Relaxed structures: Fm-3m Na2Se(111) on Fm-3m Cs2ZrCl6(111)

7 cells of Na2Se(111) on 3 of Cs2ZrCl6(111), with [12-3] along [1-21]; the film is strained by +0.3% and +0.3% in the plane and −0.1% along its normal. The learned potential PET-MAD placed the film on the substrate, for up to three pairs of terminations. DFT then relaxed up to 6 Å on each side of the interface, with the rest of the substrate held and the rest of the film rigid, and the same atoms of each slab alone.

The interface (72 Cl, 24 Cs, 70 Na, 35 Se and 12 Zr atoms), relaxed in r2SCAN+rVV10:
213
Lattice="0 12.636 0 -10.9431 -6.318 0 0 0 56" pbc="T T F"
Cl -7.298 -2.028 7.549
Cl -3.65 4.29 7.549
Cl -0.003 10.608 7.549
Cl -9.186 -5.298 7.552
Cs -10.939 -2.104 7.603
Cs -3.643 -2.104 7.603
Cl -9.059 1.021 7.554
Cl -5.538 1.02 7.552
Cl -1.764 1.021 7.554
Cs -7.291 4.214 7.603
Cl -5.412 7.339 7.554
Cl -1.891 7.338 7.552
Zr -7.297 0.004 8.945
Zr -0.002 0.004 8.945
Zr -3.65 6.322 8.945
Cl -9.033 -1.002 10.406
Cl -5.563 -1.001 10.406
Cl -1.738 -1.002 10.406
Cl -7.298 2.005 10.411
Cl -0.002 2.005 10.411
Cl -9.211 5.317 10.406
Cl -5.385 5.316 10.406
Cl -1.916 5.317 10.406
Cl -3.65 8.323 10.411
Cs -7.293 -4.207 10.512
Cs -10.94 2.111 10.512
Cs -3.645 2.111 10.512
Cs -7.295 0 13.494
Cs 0 0 13.494
Cs -3.648 6.318 13.494
Cl -9.045 -3.202 13.555
Cl -5.546 -3.202 13.555
Cl -3.648 0.085 13.555
Cl -9.193 3.116 13.555
Cl -5.397 3.116 13.555
Cl -1.898 3.116 13.555
Cl -7.295 6.404 13.555
Cl 0 6.404 13.555
Cl -1.75 9.434 13.555
Zr -7.295 -4.212 14.984
Zr -3.648 2.106 14.984
Zr 0 8.424 14.984
Cl -9.045 -5.222 16.412
Cl -7.295 -2.192 16.412
Cl -9.193 1.096 16.412
Cl -5.397 1.096 16.412
Cl -1.898 1.096 16.412
Cl -3.648 4.127 16.412
Cl -5.546 7.414 16.412
Cl -1.75 7.414 16.412
Cl 0 10.444 16.412
Cs -3.648 -2.106 16.473
Cs -7.295 4.212 16.473
Cs 0 4.212 16.473
Cs -7.295 -4.212 19.451
Cl -9.193 -1.096 19.512
Cl -5.397 -1.096 19.512
Cl -1.898 -1.096 19.512
Cs -3.648 2.106 19.451
Cl -7.295 2.191 19.512
Cl 0 2.192 19.512
Cl -9.045 5.222 19.512
Cl -5.546 5.222 19.512
Cl -1.75 5.222 19.512
Cs 0 8.424 19.451
Cl -3.648 8.51 19.512
Zr -3.648 -2.106 20.94
Zr -7.295 4.212 20.94
Zr 0 4.212 20.94
Cl -9.193 -3.116 22.369
Cl -5.397 -3.116 22.369
Cl -3.648 -0.086 22.369
Cs -7.295 0 22.429
Cs 0 0 22.429
Cl -9.045 3.202 22.369
Cl -5.546 3.202 22.369
Cl -1.75 3.202 22.369
Cl -7.295 6.232 22.369
Cl 0 6.232 22.369
Cs -3.648 6.318 22.429
Cl -1.898 9.52 22.369
Cl -9.255 -5.326 25.424
Cs -3.656 -2.085 25.405
Cl -7.312 -1.969 25.412
Cs -7.299 4.207 25.408
Cs -0.032 4.212 25.407
Cl -5.372 7.309 25.414
Cl -9.068 1.046 25.532
Cl -5.562 1.028 25.528
Cl -1.778 1.009 25.539
Cl -3.649 4.3 25.533
Cl -1.879 7.327 25.534
Cl -0.042 10.598 25.544
Zr -7.32 -0.006 26.926
Zr -0.008 0.002 26.941
Zr -3.665 6.342 26.93
Cs -7.316 -4.206 28.138
Cl -9.106 -1.08 28.278
Cl -5.598 -1.055 28.335
Cl -9.122 5.312 28.288
Cl -5.431 5.37 28.344
Cl -3.71 8.426 28.278
Cl -10.905 -4.3 28.352
Cl -1.754 -0.985 28.407
Cl -7.305 2.002 28.392
Cl -1.938 5.327 28.402
Cs -3.673 2.118 28.507
Cs -0.01 8.424 28.569
Na -9.567 -2.302 30.921
Na -7.891 5.629 30.943
Na -4.639 9.447 30.923
Na -1.512 0.252 31.022
Na -6.457 1.201 31.025
Na -3.188 5.008 31.003
Se -7.365 -4.165 31.791
Se -4.242 -0.482 31.928
Se -1.175 3.017 31.924
Se -5.746 3.928 31.935
Se -8.975 0.318 32.059
Se -10.448 4.843 32.077
Se -2.688 7.616 32.069
Na -0.079 8.474 32.067
Na -9.949 -5.049 32.925
Na -6.847 -1.486 32.919
Na -5.309 6.68 32.925
Na -3.72 2.157 32.954
Na -8.261 3.081 33.013
Na -0.653 5.617 33.006
Na -2.258 10.395 33.014
Na -7.369 -4.164 34.86
Na -4.27 -0.524 34.894
Na -8.929 0.333 34.935
Na -1.129 3.02 34.893
Na -5.77 3.968 34.896
Na -10.487 4.875 34.944
Na -2.697 7.571 34.94
Se -9.976 -5.066 35.892
Se -6.849 -1.456 35.892
Se -3.723 2.154 35.892
Se -8.413 3.057 35.892
Se -0.596 5.764 35.892
Se -5.286 6.667 35.892
Se -2.159 10.277 35.892
Na -9.455 -2.359 36.863
Na -1.638 0.349 36.863
Na -6.328 1.252 36.863
Na -3.202 4.862 36.863
Na -7.891 5.765 36.863
Na -0.075 8.472 36.863
Na -4.765 9.375 36.863
Na -9.976 -5.066 38.805
Na -6.849 -1.456 38.805
Na -3.723 2.154 38.805
Na -8.413 3.057 38.805
Na -0.596 5.764 38.805
Na -5.286 6.667 38.805
Na -2.159 10.277 38.805
Se -9.455 -2.359 39.776
Se -1.638 0.349 39.776
Se -6.328 1.252 39.776
Se -3.202 4.862 39.776
Se -7.891 5.765 39.776
Se -0.075 8.472 39.776
Se -4.765 9.375 39.776
Na -7.37 -4.164 40.748
Na -4.244 -0.554 40.748
Na -8.934 0.349 40.748
Na -1.117 3.057 40.748
Na -5.807 3.959 40.748
Na -10.497 4.862 40.748
Na -2.68 7.57 40.748
Na -9.455 -2.359 42.69
Na -1.638 0.349 42.69
Na -6.328 1.252 42.69
Na -3.202 4.862 42.69
Na -7.891 5.765 42.69
Na -0.075 8.472 42.69
Na -4.765 9.375 42.69
Se -7.37 -4.164 43.661
Se -4.244 -0.554 43.661
Se -8.934 0.349 43.661
Se -1.117 3.057 43.661
Se -5.807 3.959 43.661
Se -10.497 4.862 43.661
Se -2.68 7.57 43.661
Na -9.981 -5.069 44.633
Na -6.855 -1.459 44.633
Na -3.728 2.151 44.633
Na -8.418 3.054 44.633
Na -0.602 5.762 44.633
Na -5.291 6.664 44.633
Na -2.165 10.275 44.633
Na -7.361 -4.158 46.559
Na -4.234 -0.547 46.559
Na -8.924 0.355 46.559
Na -1.108 3.063 46.559
Na -5.798 3.966 46.559
Na -10.488 4.868 46.559
Na -2.671 7.576 46.559
Se -9.97 -5.066 47.579
Se -6.843 -1.455 47.579
Se -3.717 2.155 47.579
Se -8.407 3.058 47.579
Se -0.59 5.765 47.579
Se -5.28 6.668 47.579
Se -2.154 10.278 47.579
Na -9.452 -2.357 48.443
Na -1.635 0.351 48.443
Na -6.325 1.253 48.443
Na -3.199 4.864 48.443
Na -7.888 5.766 48.443
Na -0.072 8.474 48.443
Na -4.762 9.376 48.443

The strained slab of Fm-3m Na2Se(111) alone (70 Na and 35 Se atoms), relaxed in r2SCAN+rVV10:
105
Lattice="0 12.636 0 -10.9431 -6.318 0 0 0 30.72" pbc="T T F"
Na -9.46 -2.358 6.705
Na -1.642 0.349 6.707
Na -6.334 1.252 6.707
Na -3.206 4.861 6.71
Na -7.899 5.762 6.706
Na -0.083 8.473 6.709
Na -4.77 9.375 6.701
Se -7.374 -4.165 7.56
Se -4.248 -0.554 7.56
Se -8.938 0.349 7.561
Se -1.121 3.058 7.562
Se -5.813 3.959 7.563
Se -10.504 4.863 7.561
Se -2.685 7.57 7.564
Na -9.982 -5.065 8.572
Na -6.854 -1.458 8.572
Na -3.728 2.154 8.572
Na -8.422 3.057 8.573
Na -0.601 5.762 8.572
Na -5.291 6.667 8.574
Na -2.171 10.277 8.572
Na -7.376 -4.164 10.495
Na -4.248 -0.552 10.497
Na -8.939 0.349 10.494
Na -1.125 3.058 10.496
Na -5.811 3.961 10.495
Na -10.501 4.861 10.491
Na -2.685 7.569 10.495
Se -9.98 -5.065 11.468
Se -6.854 -1.455 11.468
Se -3.727 2.155 11.468
Se -8.417 3.058 11.468
Se -0.601 5.766 11.468
Se -5.291 6.668 11.468
Se -2.164 10.278 11.468
Na -9.459 -2.358 12.439
Na -1.643 0.35 12.439
Na -6.333 1.253 12.439
Na -3.206 4.863 12.439
Na -7.896 5.766 12.439
Na -0.08 8.473 12.439
Na -4.769 9.376 12.439
Na -9.98 -5.065 14.381
Na -6.854 -1.455 14.381
Na -3.727 2.155 14.381
Na -8.417 3.058 14.381
Na -0.601 5.766 14.381
Na -5.291 6.668 14.381
Na -2.164 10.278 14.381
Se -9.459 -2.358 15.352
Se -1.643 0.35 15.352
Se -6.333 1.253 15.352
Se -3.206 4.863 15.352
Se -7.896 5.766 15.352
Se -0.08 8.473 15.352
Se -4.769 9.376 15.352
Na -7.375 -4.163 16.324
Na -4.248 -0.552 16.324
Na -8.938 0.35 16.324
Na -1.122 3.058 16.324
Na -5.812 3.96 16.324
Na -10.502 4.863 16.324
Na -2.685 7.571 16.324
Na -9.459 -2.358 18.266
Na -1.643 0.35 18.266
Na -6.333 1.253 18.266
Na -3.206 4.863 18.266
Na -7.896 5.766 18.266
Na -0.08 8.473 18.266
Na -4.769 9.376 18.266
Se -7.375 -4.163 19.237
Se -4.248 -0.552 19.237
Se -8.938 0.35 19.237
Se -1.122 3.058 19.237
Se -5.812 3.96 19.237
Se -10.502 4.863 19.237
Se -2.685 7.571 19.237
Na -9.986 -5.068 20.209
Na -6.859 -1.458 20.209
Na -3.733 2.152 20.209
Na -8.423 3.055 20.209
Na -0.606 5.763 20.209
Na -5.296 6.665 20.209
Na -2.169 10.276 20.209
Na -7.366 -4.157 22.135
Na -4.239 -0.546 22.135
Na -8.929 0.356 22.135
Na -1.112 3.064 22.135
Na -5.802 3.967 22.135
Na -10.492 4.869 22.135
Na -2.676 7.577 22.135
Se -9.975 -5.065 23.155
Se -6.848 -1.454 23.155
Se -3.721 2.156 23.155
Se -8.411 3.059 23.155
Se -0.595 5.766 23.155
Se -5.285 6.669 23.155
Se -2.158 10.279 23.155
Na -9.456 -2.356 24.019
Na -1.64 0.352 24.019
Na -6.33 1.254 24.019
Na -3.203 4.865 24.019
Na -7.893 5.767 24.019
Na -0.076 8.475 24.019
Na -4.766 9.377 24.019
